Relaxed structures: P-3m1 Cs2PtC2(10-10) on Fm-3m LiBr(110)

3 cells of Cs2PtC2(10-10) on 4 of LiBr(110), with [1-210] along [001]; the film is strained by −1.3% and −3.5% in the plane and +2.7% along its normal. The learned potential PET-MAD placed the film on the substrate, for up to three pairs of terminations. DFT then relaxed up to 6 Å on each side of the interface, with the rest of the substrate held and the rest of the film rigid, and the same atoms of each slab alone.

The interface (40 Br, 30 C, 30 Cs, 40 Li and 15 Pt atoms), relaxed in r2SCAN+rVV10:
155
Lattice="0 5.4416 0 -15.3912 0 0 0 0 57.6" pbc="T T F"
Br -13.459 5.436 6.62
Br -9.611 5.436 6.62
Br -5.763 5.436 6.62
Br -1.915 5.436 6.62
Li -13.464 2.721 6.994
Li -9.616 2.721 6.994
Li -5.769 2.721 6.994
Li -1.921 2.721 6.994
Li -15.38 0.007 8.392
Li -11.532 0.007 8.392
Li -7.684 0.007 8.392
Li -3.836 0.007 8.392
Br -15.388 2.724 8.619
Br -11.54 2.724 8.619
Br -7.692 2.724 8.619
Br -3.844 2.724 8.619
Br -13.468 5.437 10.503
Br -9.62 5.437 10.503
Br -5.772 5.437 10.503
Br -1.925 5.437 10.503
Li -13.466 2.723 10.59
Li -9.618 2.723 10.59
Li -5.771 2.723 10.59
Li -1.923 2.723 10.59
Li -11.543 0 12.413
Li -7.696 0 12.413
Li -3.848 0 12.413
Li 0 0 12.413
Br -11.543 2.721 12.413
Br -7.696 2.721 12.413
Br -3.848 2.721 12.413
Br 0 2.721 12.413
Br -13.467 0 14.337
Br -9.62 0 14.337
Br -5.772 0 14.337
Br -1.924 0 14.337
Li -13.467 2.721 14.337
Li -9.62 2.721 14.337
Li -5.772 2.721 14.337
Li -1.924 2.721 14.337
Li -11.543 0 16.261
Li -7.696 0 16.261
Li -3.848 0 16.261
Li 0 0 16.261
Br -11.543 2.721 16.261
Br -7.696 2.721 16.261
Br -3.848 2.721 16.261
Br 0 2.721 16.261
Br -13.467 0 18.185
Br -9.62 0 18.185
Br -5.772 0 18.185
Br -1.924 0 18.185
Li -13.467 2.721 18.185
Li -9.62 2.721 18.185
Li -5.772 2.721 18.185
Li -1.924 2.721 18.185
Li -11.53 0 20.032
Li -0.005 0.001 20.022
Li -7.689 -0.001 20.073
Br -11.532 2.72 20.1
Br -7.689 2.72 20.149
Br -3.858 2.719 20.132
Br -0.004 2.721 20.09
Li -3.86 5.441 20.059
Br -13.458 5.441 21.993
Br -1.936 5.441 22.037
Br -9.602 -0.001 22.076
Li -13.456 2.718 22.137
Br -5.777 5.441 22.123
Li -9.588 2.719 22.246
Li -1.945 2.718 22.196
Li -5.778 2.719 22.306
Li -15.369 5.422 23.65
Li -11.573 5.43 23.696
Li -7.718 5.431 23.822
Li -3.812 5.432 23.777
Br -15.371 2.719 23.913
Br -11.569 2.72 23.949
Br -7.71 2.719 24.113
Br -3.812 2.719 24.056
Cs -5.55 2.703 27.425
Cs -10.532 2.706 27.463
Cs -0.456 2.69 27.519
C -12.118 5.419 29.035
Pt -8.919 5.428 29.047
C -6.987 5.426 29.031
Pt -14.052 5.412 29.077
C -10.858 5.425 29.081
C -5.726 5.423 29.076
Pt -3.791 5.417 29.059
C -1.857 5.412 29.08
C -0.597 5.41 29.133
Cs -12.676 2.696 30.775
Cs -7.537 2.704 30.791
Cs -2.431 2.694 30.815
Cs -10.323 5.418 32.387
Cs -5.188 5.418 32.391
Cs -0.048 5.417 32.404
Pt -13.926 2.695 34.089
C -11.986 2.693 34.074
C -10.736 2.698 34.102
Pt -8.795 2.695 34.089
C -6.856 2.693 34.074
C -5.606 2.698 34.102
Pt -3.665 2.695 34.089
C -1.725 2.693 34.074
C -0.476 2.698 34.102
Cs -12.492 5.416 35.78
Cs -7.361 5.416 35.78
Cs -2.231 5.416 35.78
Cs -15.348 2.698 37.411
Cs -10.218 2.698 37.411
Cs -5.088 2.698 37.411
Pt -13.926 5.416 39.103
C -11.986 5.414 39.088
C -10.736 5.419 39.116
Pt -8.795 5.416 39.103
C -6.856 5.414 39.088
C -5.606 5.419 39.116
Pt -3.665 5.416 39.103
C -1.725 5.414 39.088
C -0.476 5.419 39.116
Cs -12.492 2.695 40.794
Cs -7.361 2.695 40.794
Cs -2.231 2.695 40.794
Cs -15.348 5.419 42.425
Cs -10.218 5.419 42.425
Cs -5.088 5.419 42.425
Pt -13.926 2.695 44.117
C -11.986 2.693 44.102
C -10.736 2.698 44.13
Pt -8.795 2.695 44.117
C -6.856 2.693 44.102
C -5.606 2.698 44.13
Pt -3.665 2.695 44.117
C -1.725 2.693 44.102
C -0.476 2.698 44.13
Cs -12.492 5.416 45.807
Cs -7.361 5.416 45.807
Cs -2.231 5.416 45.807
Cs -15.244 2.69 47.385
Cs -10.114 2.69 47.385
Cs -4.984 2.69 47.385
C -11.996 5.408 49.093
C -10.736 5.408 49.133
C -6.866 5.408 49.093
C -5.605 5.408 49.133
C -1.736 5.408 49.093
C -0.475 5.408 49.133
Pt -13.931 5.406 49.151
Pt -8.801 5.406 49.151
Pt -3.671 5.406 49.151
Cs -12.011 2.692 50.794
Cs -6.881 2.692 50.794
Cs -1.75 2.692 50.794

The strained slab of P-3m1 Cs2PtC2(10-10) alone (30 C, 30 Cs and 15 Pt atoms), relaxed in r2SCAN+rVV10:
75
Lattice="0 5.4416 0 -15.3912 0 0 0 0 38.4" pbc="T T F"
Cs -10.494 2.703 7.567
Cs -5.364 2.703 7.567
Cs -0.233 2.703 7.567
Pt -13.778 5.423 9.165
C -11.843 5.422 9.151
C -10.583 5.422 9.192
Pt -8.648 5.423 9.164
C -6.712 5.422 9.151
C -5.452 5.422 9.192
Pt -3.518 5.423 9.164
C -1.583 5.422 9.151
C -0.322 5.422 9.192
Cs -12.491 2.699 10.915
Cs -7.36 2.699 10.915
Cs -2.23 2.699 10.915
Cs -15.257 5.416 12.493
Cs -10.127 5.416 12.493
Cs -4.996 5.416 12.493
Pt -13.7 2.691 14.199
C -11.76 2.689 14.184
C -10.511 2.693 14.211
Pt -8.57 2.691 14.199
C -6.63 2.689 14.184
C -5.38 2.693 14.211
Pt -3.439 2.691 14.199
C -1.499 2.689 14.184
C -0.25 2.693 14.211
Cs -12.266 5.412 15.889
Cs -7.136 5.412 15.889
Cs -2.005 5.412 15.889
Cs -15.123 2.694 17.52
Cs -9.992 2.694 17.52
Cs -4.862 2.694 17.52
Pt -13.7 5.411 19.213
C -11.76 5.41 19.198
C -10.511 5.414 19.225
Pt -8.57 5.411 19.213
C -6.63 5.41 19.198
C -5.38 5.414 19.225
Pt -3.439 5.411 19.213
C -1.499 5.41 19.198
C -0.25 5.414 19.225
Cs -12.266 2.691 20.903
Cs -7.136 2.691 20.903
Cs -2.005 2.691 20.903
Cs -15.123 5.414 22.534
Cs -9.992 5.414 22.534
Cs -4.862 5.414 22.534
Pt -13.7 2.691 24.226
C -11.76 2.689 24.212
C -10.511 2.693 24.239
Pt -8.57 2.691 24.226
C -6.63 2.689 24.212
C -5.38 2.693 24.239
Pt -3.439 2.691 24.226
C -1.499 2.689 24.212
C -0.25 2.693 24.239
Cs -12.266 5.412 25.917
Cs -7.136 5.412 25.917
Cs -2.005 5.412 25.917
Cs -15.018 2.686 27.495
Cs -9.888 2.686 27.495
Cs -4.758 2.686 27.495
C -11.771 5.404 29.202
C -10.51 5.403 29.243
C -6.64 5.404 29.202
C -5.38 5.403 29.243
C -1.51 5.404 29.202
C -0.249 5.403 29.243
Pt -13.706 5.401 29.26
Pt -8.575 5.401 29.26
Pt -3.445 5.401 29.26
Cs -11.785 2.688 30.904
Cs -6.655 2.688 30.904
Cs -1.524 2.688 30.904
